Relaxed structures: CoAl(110) on Ti-ended Ti2SnC(0001) (211 MAX structure)

The metal film is strained to fit the substrate, and the learned potential PET-MAD placed it. DFT then relaxed the substrate's upper half and the film's two nearest planes, with the rest of the film rigid.

The substrate's slab alone (10 C, 10 Sn and 20 Ti atoms), relaxed in r2SCAN+rVV10:
40
Lattice="4.7342 2.7333 0 -1.5781 8.1998 0 0 0 30.9868" pbc="T T F"
Sn 0.005 1.819 5.5
Sn 1.583 4.552 5.5
Sn 0.005 7.286 5.5
Sn 3.161 7.286 5.5
Sn 1.583 10.019 5.5
Ti 1.578 0.911 7.999
Ti 0 3.644 7.999
Ti 3.156 3.644 7.999
Ti 1.578 6.378 7.999
Ti 3.156 9.111 7.999
C 0 0 9.098
C 1.578 2.733 9.098
C 0 5.467 9.098
C 3.156 5.467 9.098
C 1.578 8.2 9.098
Ti 0 1.822 10.214
Ti 3.156 1.822 10.214
Ti 1.578 4.556 10.214
Ti 0 7.289 10.214
Ti 3.156 7.289 10.214
Sn 1.578 0.911 12.525
Sn 0 3.644 12.525
Sn 3.156 3.644 12.525
Sn 1.578 6.378 12.525
Sn 3.156 9.111 12.525
Ti 0 1.822 14.841
Ti 3.156 1.822 14.841
Ti 1.578 4.555 14.841
Ti 0 7.288 14.841
Ti 3.156 7.288 14.841
C 0 0 15.992
C 1.578 2.733 15.992
C 0 5.466 15.992
C 3.156 5.467 15.992
C 1.578 8.2 15.992
Ti 1.578 0.911 17.037
Ti 0 3.644 17.037
Ti 3.156 3.644 17.037
Ti 1.578 6.378 17.037
Ti 3.156 9.111 17.037

The strained film alone (16 Al and 16 Co atoms), relaxed in r2SCAN+rVV10:
32
Lattice="4.7342 2.7333 0 -1.5781 8.1998 0 0 0 30.9868" pbc="T T F"
Al 0.653 2.961 19.168
Al 3.02 4.328 19.168
Al 1.048 7.744 19.168
Al 3.415 9.111 19.168
Co 0.456 0.569 19.366
Co 2.823 1.936 19.366
Co 0.851 5.353 19.366
Co 3.218 6.719 19.366
Al 1.639 1.252 21.29
Al 4.007 2.619 21.29
Co 1.837 3.644 21.312
Al -0.333 4.669 21.29
Co 4.204 5.011 21.312
Al 2.034 6.036 21.29
Co -0.136 7.061 21.312
Co 2.231 8.427 21.312
Co 0.456 0.569 23.308
Co 2.823 1.936 23.308
Al 0.653 2.961 23.308
Al 3.02 4.327 23.308
Co 0.85 5.352 23.308
Co 3.217 6.719 23.308
Al 1.047 7.744 23.308
Al 3.414 9.111 23.308
Al 1.639 1.252 25.3
Al 4.006 2.619 25.3
Co 1.836 3.644 25.3
Al -0.334 4.669 25.3
Co 4.203 5.011 25.3
Al 2.034 6.036 25.3
Co -0.136 7.061 25.3
Co 2.231 8.427 25.3
